Relaxed surfaces of SnS2As2 (R-3m)

Miller indices refer to the conventional cell with roughly a = 3.6 Å, c = 32.0 Å. A slab's termination, or an adsorbate's site, needn't be the most stable one. Unless it was free, the lattice is the bulk crystal's, which may come from another functional.

A (0001) slab (2 As, 2 S and 1 Sn atoms), relaxed in r2SCAN+rVV10 with the first atom held:
5
Lattice="3.6336 0 0 -1.8168 3.1468 0 0 0 21.6699" pbc="T T F"
S 0 0 11.574
As 0 0 7.113
As 0 2.098 8.468
Sn 0 2.098 13.052
S 1.817 1.049 14.524
